Relaxed structures: amorphous SiO2/HfO2 with an oxide layer of 50% Ag and 50% W

Each slab has the added oxide between SiO2 below and HfO2 above. Learned potentials melted, quenched and relaxed it. DFT then relaxed only its middle, for up to 12 steps.

A slab (Ag4Hf24O110Si24W4), relaxed in r2SCAN:
166
Lattice="10.5 0 0 0 10.5 0 0 0 30" pbc="T T F"
O 0.84 8.941 5.428
O 9.098 7.178 5.671
O 5.346 7.885 5.747
O 3.725 9.862 5.692
O 8.989 4.465 5.933
O 6.382 10.398 5.882
O 1.665 0.791 5.995
O 8.192 1.866 6.088
O 4.191 5.452 6.124
O 6.791 5.821 6.148
Si 2.143 9.735 6.133
O 2.261 3.598 6.16
Si 9.937 8.491 6.207
Si 5.168 9.394 6.315
O 8.937 9.77 6.297
Si 8.383 5.905 6.418
Si 5.375 6.476 6.546
Si 7.77 0.373 6.596
Si 1.586 2.216 6.757
Si 9.028 3.075 6.785
O 0.037 2.566 6.963
Si 2.922 4.879 6.952
O 1.899 6.135 7.19
O 2.336 8.826 7.494
O 10.449 7.977 7.662
O 5.347 9.317 7.944
O 8.534 5.994 8.043
Si 1.474 7.513 7.97
O 2.355 1.893 8.144
O 5.153 6.781 8.143
O 7.542 0.557 8.192
O 8.458 3.424 8.283
O 3.437 4.273 8.382
Si 5.214 8.133 9.058
Si 2.932 2.97 9.197
Si 8.52 4.809 9.153
O 1.597 7.245 9.562
Si 7.42 10.209 9.65
O 6.627 8.735 9.781
O 7.198 5.036 10.007
O 3.632 1.849 10.147
O 1.707 3.641 10.072
O 9.832 4.817 10.06
O 8.973 9.892 10.065
O 4.103 8.073 10.169
O 4.732 4.158 10.687
O 6.833 0.679 10.824
Si 0.551 4.308 10.952
Si 6.215 4.435 11.146
Si 1.277 7.279 11.14
O 0.107 8.338 11.437
Si 9.809 9.762 11.428
O 0.262 0.556 11.649
Si 3.606 1.272 11.646
O 1.047 5.731 11.656
Si 3.872 8.58 11.688
O 3.534 10.138 11.683
O 7.013 3.152 11.758
Ag 3.355 5.191 11.883
Si 6.533 1.644 12.123
O 0.137 3.228 12.073
O 2.541 7.723 12.086
O 6.119 5.643 12.256
O 4.941 1.699 12.379
O 2.348 1.842 12.498
Si 0.729 1.8 12.597
O 5.11 8.124 12.622
O 8.855 9.695 12.732
Si 6.175 6.977 13.096
O 7.668 7.509 13.239
O 7.125 1.188 13.547
O 0.314 1.667 14.138
W 8.808 8.652 14.292
O 5.653 6.535 14.602
O 9.783 7.172 14.872
O 10.183 9.823 14.995
O 4.842 1.096 15.119
W 6.577 1.613 15.408
O 6.412 3.315 15.438
O 7.592 9.141 15.369
Si 10.133 0.945 15.451
O 8.63 1.389 15.708
Ag 2.849 1.011 15.819
Ag 1.722 8.962 15.799
O 3.193 7.234 15.87
W 4.833 6.766 16.2
O 8.09 5.996 16.565
O 0.755 1.104 16.669
W 9.775 6.368 16.675
O 0.344 4.943 16.825
Ag 3.435 3.432 16.875
O 0.161 7.977 17.114
O 5.548 8.094 17.091
O 6.432 1.154 17.16
O 4.844 5.331 17.284
O 2.014 3.055 18.726
O 9.677 6.333 18.657
O 4.739 2.908 18.776
O 9.995 2.957 18.801
O 1.988 9.909 18.789
O 9.993 10.033 18.835
O 7.255 3.056 18.906
O 1.815 6.471 18.892
O 7.294 9.957 18.947
O 4.76 10.066 18.884
Hf 0.626 1.229 18.961
O 6.844 6.492 18.966
Hf 5.974 1.234 19.117
Hf 5.985 4.596 19.067
Hf 0.595 4.666 19.073
Hf 0.625 8.323 19.086
Hf 6.015 8.437 19.119
O 4.362 7.997 20.202
Hf 3.301 2.956 20.317
O 4.371 4.906 20.252
Hf 3.299 10.009 20.309
Hf 8.618 2.967 20.377
Hf 3.069 6.47 20.438
Hf 8.401 6.458 20.363
Hf 8.642 10.01 20.399
O 9.65 8.144 20.492
O 9.745 1.25 20.583
O 4.417 1.265 20.636
O 9.667 4.774 20.569
O 1.902 1.249 20.675
O 7.201 1.246 20.817
O 1.857 4.663 20.811
O 7.11 4.728 20.83
O 1.886 8.264 20.842
O 7.138 8.229 20.857
O 3.033 2.976 22.493
O 8.282 2.987 22.485
O 3.035 6.482 22.492
O 8.285 6.473 22.485
O 3.031 9.978 22.493
O 8.28 9.975 22.484
O 0.508 2.98 22.679
O 5.755 2.98 22.68
O 0.511 6.481 22.684
O 5.758 6.479 22.677
O 0.505 9.98 22.679
O 5.754 9.98 22.68
Hf 1.625 1.23 22.975
Hf 6.871 1.23 22.968
Hf 1.627 4.73 22.975
Hf 6.879 4.729 22.97
Hf 1.627 8.231 22.977
Hf 6.874 8.23 22.967
Hf 4.293 2.978 24.075
Hf 9.54 2.979 24.069
Hf 4.295 6.478 24.073
Hf 9.54 6.477 24.071
Hf 4.29 9.978 24.076
Hf 9.538 9.978 24.068
O 2.999 1.228 24.447
O 8.248 1.231 24.433
O 3.004 4.731 24.445
O 8.251 4.731 24.446
O 3.001 8.231 24.449
O 8.249 8.227 24.437
O 0.188 1.229 24.497
O 5.441 1.229 24.5
O 0.193 4.727 24.499
O 5.446 4.729 24.498
O 0.19 8.231 24.5
O 5.444 8.228 24.496

A slab (Ag4Hf24O110Si24W4), relaxed in r2SCAN:
166
Lattice="10.5 0 0 0 10.5 0 0 0 30" pbc="T T F"
O 9.739 0.756 5.473
O 1.187 9.284 5.602
O 9.006 8.667 5.801
O 8.738 3.546 5.899
O 8.251 6.157 5.884
Si 10.173 9.781 6.059
O 3.973 8.956 6.202
O 6.047 0.08 6.318
O 2.245 6.961 6.259
Si 9.345 2.083 6.383
O 5.645 2.652 6.409
O 3.972 4.904 6.409
O 6.487 8.022 6.471
Si 2.411 8.58 6.474
Si 8.047 7.609 6.598
Si 8.325 4.835 6.821
O 3.032 2.526 6.927
Si 5.438 9.182 6.877
O 0.265 2.458 7.049
Si 4.377 3.445 7.041
Si 6.451 1.424 7.121
O 8.058 1.578 7.244
Si 2.793 5.747 7.188
Si 1.647 2.975 7.682
O 1.712 4.614 7.659
O 6.914 4.845 7.668
O 10.213 9.863 7.68
O 9.506 5.06 7.934
O 2.159 9.079 8.01
O 8.411 7.379 8.206
O 3.34 6.514 8.5
O 5.422 9.258 8.52
O 4.755 3.789 8.601
O 0.404 7.352 8.603
Si 0.667 8.96 8.624
O 5.941 1.275 8.654
Si 9.608 6.411 8.832
Si 6.05 4.673 9.049
O 1.731 2.239 9.111
Si 5.348 0.041 9.483
O 3.875 0.476 9.912
O 5.363 5.886 9.889
Si 3.707 5.994 10.014
O 6.934 3.805 10.08
O 0.569 9.562 10.118
Ag 7.805 8.441 10.318
O 2.974 4.551 10.368
O 9.448 5.941 10.353
Si 2.007 3.195 10.465
O 6.234 10.148 10.785
O 0.585 3.863 10.869
O 3.344 7.166 11.067
Si 9.917 4.805 11.446
Si 3.497 0.744 11.469
O 2.523 2.036 11.471
Si 7.22 3.365 11.619
Si 0.18 9.369 11.722
O 7.277 1.773 11.843
O 8.705 3.887 11.91
O 9.162 8.965 11.891
O 3.123 9.77 12.004
Si 6.301 0.528 12.2
O 1.177 8.165 12.241
Si 2.792 8.191 12.231
O 4.806 1.195 12.315
O 0.535 0.224 12.625
O 6.147 4.051 12.6
O 10.322 5.638 12.759
O 3.633 3.767 13.365
O 6.636 10.086 13.417
O 3.43 7.748 13.632
O 1.171 2.728 13.659
Si 5.126 4.237 13.83
Ag 8.471 8.911 14.111
O 5.057 5.814 14.206
W 0.312 1.101 14.329
Si 2.32 3.689 14.3
O 9.118 0.836 14.395
O 1.817 5.27 14.389
W 10.496 5.754 14.628
O 9.034 4.547 14.82
O 10.09 7.418 14.889
O 5.495 3.396 15.153
Ag 6.064 0.328 15.289
W 4.12 7.078 15.291
O 1.212 10.344 15.269
O 5.259 8.288 15.675
O 2.701 3.194 15.794
O 0.174 2.262 15.921
O 2.55 7.677 16.097
O 0.225 5.202 16.404
W 9.106 3.948 16.66
O 4.356 5.829 16.737
O 8.176 2.406 16.868
Hf 4.538 3.073 16.859
Hf 1.696 9.258 17.05
O 5.729 1.347 17.14
O 8.071 5.086 17.368
O 3.32 1.462 17.507
Hf 1.432 2.253 17.511
O 8.849 9.724 17.767
O 0.802 0.371 17.86
Hf 7.655 0.761 17.992
O 10.259 3.593 18.174
O 5.681 3.929 18.338
O 3.014 3.968 18.312
Ag 1.165 5.931 18.31
O 3.243 9.47 18.336
O 6.213 9.674 18.432
O 0.824 8.323 18.551
Hf 4.639 0.477 18.769
Hf 4.578 5.697 18.756
O 9.217 1.293 19.429
O 6.028 6.851 19.377
Hf 9.996 9.879 19.364
O 3.027 6.718 19.533
O 6.596 1.372 19.597
O 1.308 2.113 19.622
O 4.259 1.944 20.114
Hf 9.941 3.071 20.148
Hf 2.669 8.561 20.084
Hf 6.436 8.604 20.082
Hf 6.199 3.18 20.169
Hf 2.762 3.321 20.21
O 8.081 3.932 20.487
O 8.228 9.392 20.506
O 4.561 9.499 20.541
O 4.574 4.527 20.618
O 1.004 4.388 20.682
O 1.141 9.717 20.669
O 2.837 3.143 22.288
O 6.325 3.14 22.292
O 9.812 3.142 22.286
O 2.847 8.395 22.282
O 6.337 8.392 22.287
O 9.827 8.393 22.284
O 2.833 0.422 22.475
O 6.331 0.422 22.484
O 9.828 0.421 22.477
O 2.835 5.67 22.485
O 6.331 5.671 22.49
O 9.829 5.668 22.484
Hf 1.08 4.562 22.769
Hf 4.583 4.557 22.778
Hf 8.077 4.556 22.775
Hf 1.081 9.811 22.762
Hf 4.583 9.807 22.765
Hf 8.079 9.807 22.768
Hf 2.829 1.893 23.87
Hf 6.327 1.894 23.877
Hf 9.824 1.894 23.869
Hf 2.838 7.148 23.869
Hf 6.335 7.147 23.876
Hf 9.833 7.146 23.87
O 1.071 3.192 24.236
O 1.088 8.445 24.233
O 4.588 8.444 24.245
O 8.084 8.443 24.247
O 4.574 0.747 24.293
O 8.08 0.748 24.295
O 1.078 0.753 24.287
O 4.577 3.19 24.254
O 8.07 3.191 24.253
O 1.084 6.006 24.293
O 4.582 6.002 24.301
O 8.086 6 24.299

A slab (Ag4Hf24O110Si24W4), relaxed in r2SCAN:
166
Lattice="10.5 0 0 0 10.5 0 0 0 29" pbc="T T F"
O 8.508 2.124 5.034
O 8 7.351 5.045
O 0.157 7.94 5.001
O 2.84 7.321 5.084
O 0.565 1.267 5.188
O 5.411 6.386 5.249
O 2.162 9.77 5.198
O 5.884 2.443 5.273
O 3.276 1.653 5.405
O 7.429 4.682 5.402
O 9.048 9.944 5.399
Si 1.643 8.293 5.581
Si 9.534 1 5.667
Si 7.337 3.072 5.707
Si 6.974 6.236 5.72
Si 9.2 8.319 5.651
Si 1.981 0.748 5.814
Si 3.934 6.487 5.943
Si 4.66 1.943 6.223
O 3.195 5.057 6.168
O 4.979 0.571 7.039
O 1.437 8.235 7.178
O 9.583 1.3 7.27
O 7.467 2.858 7.315
O 4.41 3.12 7.312
O 7.012 6.582 7.322
O 9.196 7.953 7.254
O 4.149 7.168 7.385
O 1.915 0.639 7.459
Si 3.121 4.091 7.456
O 1.792 3.168 7.588
O 7.395 0.229 7.885
Si 8.22 1.629 8.073
Si 5.835 0.018 8.292
Si 8.152 7.243 8.282
O 5.47 8.996 8.388
Si 1.863 1.843 8.551
Si 4.45 7.834 8.803
Si 1.52 8.417 8.792
O 3.119 4.765 8.979
O 9.023 6.031 9.023
O 3.058 8.466 9.325
O 0.891 7.072 9.381
O 0.57 1.735 9.499
O 3.145 1.661 9.502
O 7.628 8.163 9.507
O 5.593 0.842 9.627
O 8.296 2.027 9.617
O 0.735 9.619 9.552
Si 10.305 6.1 10.024
O 5.298 7.059 9.974
O 0.723 4.744 10.298
Si 0.516 0.426 10.482
Si 2.404 4.693 10.466
Si 6.484 7.968 10.677
Si 2.998 1.677 11.132
Si 5.652 0.391 11.169
O 9.588 0.445 11.197
Si 8.4 1.566 11.169
O 5.672 9.271 11.22
O 2.632 3.271 11.355
O 2.942 5.813 11.437
O 1.753 0.689 11.518
O 9.814 6.646 11.469
O 7.065 0.858 11.752
O 4.333 1.075 11.823
O 5.907 3.521 12.037
O 7.288 7.412 11.955
O 8.604 2.872 12.074
Ag 0.277 3.81 12.502
Si 8.629 6.742 12.575
Ag 2.755 7.415 12.714
O 8.15 5.23 12.894
W 7.098 3.751 13.235
Ag 3.777 4.845 13.408
O 9.699 0.573 13.933
O 9.252 7.394 13.901
O 2.79 1.636 14.231
O 7.386 2.246 14.313
O 2.929 8.661 14.369
O 9.792 3.501 14.472
O 6.011 4.614 14.467
W 9.166 1.846 14.933
O 5.643 7.621 14.934
O 2.417 4.154 15.327
Si 9.312 7.074 15.528
W 4.194 8.477 15.574
W 2.259 2.367 15.673
O 4.938 10.145 15.664
O 8.082 6.004 15.777
O 0.581 1.872 15.941
O 0.291 6.371 15.892
O 3.749 6.516 16.122
Hf 6.108 5.919 16.163
O 9.033 8.394 16.39
O 8.556 1.274 16.527
Ag 9.629 4.328 16.635
Hf 2.018 5.732 16.752
O 3.196 1.635 17.093
O 3.595 8.878 17.351
Hf 4.94 0.232 17.644
O 5.714 4.674 17.589
O 6.359 7.369 17.678
O 5.869 2.016 18
O 2.092 4.059 18.025
O 6.711 10.074 18.059
Hf 8.142 8.373 18.205
Hf 7.805 1.481 18.409
O 8.933 3.336 18.385
O 9.064 6.593 18.496
O 2.2 6.716 18.493
O 1.356 10.392 18.699
O 8.961 10.302 18.942
Hf 2.405 1.648 19.08
Hf 2.522 8.71 19.205
O 3.746 0.138 19.284
Hf 5.688 3.696 19.397
Hf 9.094 4.953 19.586
Hf 5.793 6.804 19.567
Hf 2.364 5.007 19.791
O 7.061 5.213 19.848
O 4.391 5.328 19.824
O 3.808 2.817 19.977
O 0.647 1.872 20.096
O 7.301 2.475 20.094
O 0.477 5.228 20.129
O 4.132 7.93 20.082
O 7.381 7.941 20.086
O 0.637 8.439 20.09
Hf 10.424 10.359 20.145
O 2.291 3.995 21.711
O 5.788 4.001 21.708
O 9.29 3.995 21.706
O 2.292 9.243 21.71
O 9.287 9.246 21.707
O 5.79 9.25 21.706
O 2.289 1.466 21.902
O 5.789 1.473 21.9
O 9.29 1.469 21.902
O 2.289 6.716 21.904
O 5.789 6.723 21.907
O 9.29 6.718 21.897
Hf 0.54 2.583 22.192
Hf 4.038 2.586 22.192
Hf 7.54 2.587 22.189
Hf 0.54 7.832 22.189
Hf 4.038 7.835 22.194
Hf 7.54 7.837 22.19
Hf 5.789 0 23.29
Hf 2.289 5.246 23.295
Hf 5.789 5.25 23.295
Hf 9.289 5.249 23.289
Hf 2.289 10.496 23.294
Hf 9.288 10.498 23.292
O 0.539 1.144 23.721
O 4.038 1.146 23.718
O 7.538 1.147 23.715
O 0.539 3.953 23.663
O 4.04 3.954 23.666
O 7.54 3.955 23.663
O 0.536 6.395 23.718
O 4.037 6.396 23.722
O 7.542 6.397 23.717
O 0.538 9.202 23.66
O 4.04 9.204 23.667
O 7.539 9.205 23.665

A slab (Ag4Hf24O110Si24W4), relaxed in r2SCAN:
166
Lattice="10.5 0 0 0 10.5 0 0 0 30" pbc="T T F"
O 2.934 7.616 5.364
O 2.021 5.082 5.517
O 2.283 10.496 5.732
O 10.009 3.853 5.883
O 4.697 5.555 5.922
Si 3.159 6.142 6.048
O 1.854 2.555 6.137
O 7.084 4.106 6.138
Si 2.674 8.983 6.245
Si 1.091 3.98 6.316
O 6.705 0.15 6.496
Si 2.622 1.268 6.715
O 4.266 1.364 6.703
Si 8.585 3.684 6.729
O 9.384 10.019 6.692
Si 6.032 5.204 6.812
O 4.204 9.258 6.823
Si 5.177 0.056 7.102
O 8.49 2.088 7.073
O 6.965 6.523 7.065
O 1.292 8.655 7.077
Si 8.154 0.487 7.223
O 9.471 7.399 7.295
Si 10.236 8.835 7.488
O 2.877 6.383 7.635
O 1.141 4.42 7.882
O 8.774 4.814 7.909
Si 8.352 6.4 7.928
O 2.164 1.002 8.275
O 5.543 4.683 8.285
Si 2.068 5.465 8.698
O 5.476 10.496 8.665
O 8.065 0.122 8.802
O 10.206 9.215 9.069
O 7.95 6.721 9.448
O 1.058 6.399 9.546
O 3.239 4.801 9.605
Si 4.846 5.097 9.679
Si 2.25 1.149 9.944
O 5.094 6.705 9.882
Si 9.025 9.939 9.902
Si 5.261 0.345 10.198
O 3.8 1.022 10.4
O 1.613 2.575 10.453
O 3.138 8.39 10.498
O 6.259 1.552 10.609
Si 4.639 7.934 10.849
O 1.57 10.423 10.816
O 5.41 4.126 10.855
O 8.446 8.774 10.858
O 5.452 9.359 10.889
O 9.365 0.611 10.974
Si 8.289 7.168 10.955
Si 0.689 6.478 11.118
O 9.609 6.339 11.384
Si 6.297 2.91 11.512
O 7.821 3.463 11.607
Si 2.141 9.09 11.591
Si 1.381 3.524 11.797
O 1.508 5.212 11.753
O 1.047 7.897 11.807
O 7.18 6.876 12.066
O 10.331 3.446 12.197
O 4.619 7.227 12.321
Si 8.804 0.421 12.475
O 7.292 10.484 12.694
Si 8.877 3.345 12.845
O 2.406 3.11 12.928
O 5.841 2.495 13.013
O 2.823 9.378 13.039
Si 6 6.909 13.179
O 9.837 9.873 13.246
O 8.852 1.785 13.385
Ag 4.09 4.269 13.473
Ag 2.672 1.088 13.744
O 5.905 5.442 13.85
O 8.499 4.259 14.103
Ag 1.87 5.805 14.112
O 5.999 8.174 14.175
Hf 6.501 0.98 14.27
Hf 4.172 8.81 14.64
O 4.779 0.215 14.67
O 3.735 6.809 15.029
O 9.441 7.623 15.031
W 9.411 9.344 14.961
Hf 6.922 4.443 15.351
O 7.878 10.174 15.361
O 6.94 2.386 15.616
O 2.189 2.481 15.669
O 7.191 6.439 15.99
O 0.178 10.011 16.02
O 1.799 8.07 16.112
O 5.012 3.905 16.331
O 2.654 5.096 16.451
O 4.169 8.711 16.688
Ag 0.25 1.712 16.781
W 3.26 3.288 16.806
W 3.141 6.922 16.829
O 4.223 1.69 17.332
O 7.502 4.293 17.34
W 7.982 6.841 17.537
O 8.56 8.568 17.514
O 6.271 0.361 17.733
Hf 6.188 2.479 17.663
Hf 0.858 8.841 17.797
O 9.432 5.908 17.976
O 4.307 6.558 18.164
O 1.72 6.904 18.201
O 10.497 3.137 18.416
O 2.552 3.285 18.411
Hf 4.332 10.335 18.434
Hf 8.126 0.031 18.495
O 8.031 2.051 18.53
O 2.324 9.883 18.473
O 10.185 10.463 18.481
Hf 8.81 3.973 18.904
O 6.876 6.685 18.889
O 5.558 3.327 19.314
O 5.381 8.974 19.504
O 0.369 8.362 19.805
Hf 1.224 3.258 20.013
Hf 5.106 7.045 20.051
O 4.525 0.764 20.218
Hf 1.152 6.5 20.154
O 7.75 9.948 20.235
O 10.291 4.9 20.349
O 1.987 1.408 20.434
O 2.433 4.88 20.353
Hf 0.538 10.451 20.382
O 3.193 7.605 20.516
O 7.804 4.13 20.637
O 9.86 1.504 20.708
Hf 5.939 3.464 21.241
O 4.978 5.416 21.344
Hf 5.924 10.169 21.284
O 6.746 1.677 21.695
O 7.43 6.687 21.727
O 5.398 8.101 21.961
O 1.871 9.909 21.96
O 1.507 3.265 22.085
O 1.725 6.525 22.1
O 9.882 9.884 22.084
Hf 3.083 1.273 22.222
Hf 8.722 4.953 22.34
O 9.768 6.743 22.338
Hf 8.688 1.13 22.374
O 4.131 3.091 22.375
Hf 3.025 4.886 22.399
Hf 3.314 8.31 22.409
O 9.377 3.049 22.579
O 4.31 10.233 22.646
Hf 8.384 8.252 22.745
O 7.381 10.046 22.743
O 6.812 4.465 23.119
Hf 5.939 6.329 23.198
O 3.944 6.476 23.46
Hf 0.69 9.982 23.673
Hf 0.514 3.098 23.779
Hf 0.628 6.636 23.799
O 1.902 1.314 23.885
O 1.983 8.361 24.039
O 9.898 1.133 24.067
O 1.894 4.74 24.108
O 9.918 4.923 24.12
O 7.215 7.456 24.15
O 9.956 8.393 24.223

A slab (Ag4Hf24O110Si24W4), relaxed in r2SCAN:
166
Lattice="10.5 0 0 0 10.5 0 0 0 30" pbc="T T F"
O 0.076 7.246 5.318
O 2.615 6.814 5.494
O 7.717 6.801 5.847
O 3.907 4.44 5.899
O 5.443 2.107 5.985
O 6.523 4.466 6.036
O 1.752 9.341 5.96
O 3.986 0.092 6.144
O 5.176 6.732 6.136
Si 1.427 7.761 6.07
Si 9.23 7.217 6.247
Si 3.738 6.014 6.327
O 6.92 10.473 6.33
O 9.103 8.836 6.433
Si 5.208 3.607 6.462
Si 6.545 5.991 6.603
Si 5.449 0.635 6.664
Si 2.524 10.424 6.892
O 1.488 1.186 7.118
Si 8.323 10.082 7.101
O 9.348 0.839 7.303
O 10.342 3.313 7.332
O 9.539 5.99 7.291
O 1.266 7.563 7.686
Si 0.108 1.765 7.812
O 3.376 6.123 7.911
O 5.057 3.62 8.078
Si 10.142 4.735 8.112
O 5.37 0.556 8.283
O 6.45 5.825 8.254
O 2.964 9.984 8.41
O 7.96 9.428 8.527
O 1.083 5.178 8.723
Si 2.001 6.512 8.682
Si 5.653 4.68 9.141
Si 4.172 0.146 9.289
O 0.43 1.862 9.37
O 9.259 4.66 9.466
O 6.744 3.844 10.044
O 2.52 7.148 10.07
Si 8.11 9.076 10.075
O 3.892 1.42 10.209
O 4.577 5.115 10.305
O 9.726 8.938 10.306
O 7.364 7.745 10.441
O 4.086 9.371 10.411
Si 0.449 2.283 10.924
Si 9.801 4.985 10.971
O 7.608 10.401 10.962
Si 2.942 8.367 11.068
O 0.464 3.875 11.239
O 10.375 6.49 11.227
O 9.608 1.632 11.471
Si 10.442 8.108 11.479
Si 7.163 3.792 11.604
O 1.427 8.806 11.554
O 1.692 1.603 11.659
Si 3.317 1.658 11.732
Si 4.452 4.592 11.861
O 8.518 4.63 11.909
Si 8.237 1.012 11.962
O 3.744 3.178 12.011
O 7.213 2.25 12.117
Ag 6.683 7.384 12.281
O 5.977 4.493 12.47
O 3.607 8.051 12.518
Ag 5.562 9.862 12.59
O 3.741 0.598 12.837
O 3.655 5.569 12.841
O 9.653 8.401 12.87
O 8.56 0.323 13.384
Si 4.051 6.935 13.633
Ag 1.926 10.285 13.858
O 5.607 7.107 13.991
Si 9.187 9.464 13.996
O 7.854 8.872 14.766
O 10.189 5.118 14.932
O 3.274 6.978 15.041
O 10.441 9.739 14.966
Ag 6.123 5.206 15.194
O 4.162 1.781 15.888
O 9.901 7.423 16.396
O 1.639 0.552 16.512
W 10.212 5.689 16.533
O 7.101 6.95 16.542
W 7.238 8.66 16.499
O 5.667 9.486 16.783
Hf 3.236 6.734 16.989
O 1.917 8.242 17.04
Hf 0.374 9.369 16.979
W 3.021 1.492 17.119
O 4.822 5.257 17.059
O 1.504 5.427 17.067
O 8.672 9.683 17.126
O 8.854 4.673 17.297
O 2.541 3.024 17.895
O 4.139 7.958 18.454
O 3.758 0.575 18.571
O 10.255 0.623 18.745
O 7.058 8.5 18.712
O 7.096 3.426 18.801
O 10.288 8.581 18.805
Hf 5.373 4.741 18.865
O 7.161 5.81 18.937
O 10.285 5.852 18.942
O 6.91 0.528 18.956
O 10.283 3.417 18.971
O 3.319 5.601 18.996
Hf 5.306 9.603 18.968
Hf 1.529 4.591 19.153
W 8.662 4.471 19.284
Hf 8.718 9.816 19.258
O 4.915 2.988 19.923
Hf 0.003 1.783 20.313
Hf 6.789 1.931 20.309
Hf 3.513 7.188 20.35
Hf 3.348 1.68 20.446
O 1.831 3.045 20.414
Hf 6.989 7.212 20.403
Hf 0.109 7.359 20.372
O 1.883 8.236 20.434
O 8.613 3.09 20.599
O 5.276 8.393 20.628
O 5.278 5.787 20.728
O 8.701 8.296 20.719
O 1.684 0.586 20.847
O 5.133 0.554 20.816
O 8.677 5.634 20.808
O 1.585 5.743 20.837
O 8.717 0.602 20.863
O 3.44 1.678 22.496
O 6.946 1.673 22.494
O 10.449 1.678 22.496
O 3.436 6.926 22.478
O 6.946 6.92 22.475
O 10.453 6.926 22.477
O 3.448 4.397 22.689
O 6.947 4.391 22.68
O 10.448 4.396 22.689
O 6.948 9.646 22.672
O 3.446 9.65 22.679
O 10.45 9.65 22.679
Hf 1.698 0.269 22.976
Hf 5.198 0.264 22.971
Hf 8.699 0.263 22.972
Hf 1.697 5.513 22.968
Hf 5.198 5.508 22.963
Hf 8.698 5.507 22.963
Hf 3.447 2.927 24.082
Hf 6.948 2.924 24.079
Hf 10.447 2.926 24.083
Hf 3.446 8.175 24.064
Hf 6.948 8.172 24.058
Hf 10.45 8.173 24.064
O 5.198 1.628 24.449
O 1.696 6.881 24.442
O 5.196 6.879 24.429
O 8.699 6.876 24.431
O 1.697 1.631 24.459
O 8.697 1.626 24.451
O 1.698 4.076 24.502
O 5.201 4.073 24.501
O 8.694 4.072 24.5
O 1.698 9.323 24.495
O 5.2 9.319 24.491
O 8.696 9.317 24.489
